Relaxed structures: PtSe2 on ZrSeS

In the stack, the two sheets are strained by up to about 3% to share a cell.

The stack (Pt7S7Se21Zr7), relaxed in r2SCAN+rVV10:
42
Lattice="9.8221 0 0 -4.911 8.5062 0 0 0 22.9936" pbc="T T F"
Se 2.106 0.406 6.991
Se 8.418 1.621 6.99
Se 4.911 2.835 6.99
Se 1.403 4.051 6.991
Se -2.104 5.265 6.991
Se 4.209 6.48 6.991
Se 0.701 7.696 6.991
Zr 0 0 8.62
Zr 6.315 1.216 8.618
Zr 2.807 2.429 8.618
Zr -0.701 3.644 8.618
Zr 5.612 4.861 8.618
Zr 2.105 6.077 8.618
Zr -1.404 7.291 8.619
S 4.209 0.814 10.02
S 0.697 2.025 10.014
S 7.015 3.24 10.022
S 3.511 4.453 10.019
S 0.001 5.672 10.022
S -3.506 6.888 10.007
S 2.806 8.098 10.015
Se 5.221 3.005 13.349
Se 8.028 0.58 13.356
Se 1.719 1.789 13.356
Se -1.094 4.219 13.35
Se 2.414 5.438 13.352
Se 5.92 6.649 13.363
Se -0.392 7.865 13.351
Pt 0.309 0.171 14.668
Pt 3.819 1.384 14.667
Pt 7.326 2.602 14.667
Pt 1.011 3.816 14.665
Pt 4.519 5.03 14.667
Pt -1.793 6.245 14.666
Pt 1.713 7.46 14.666
Se 5.924 0.98 15.983
Se -0.393 2.195 15.981
Se 3.116 3.409 15.982
Se 6.623 4.626 15.982
Se 0.312 5.841 15.981
Se 3.818 7.056 15.981
Se -2.496 8.271 15.981
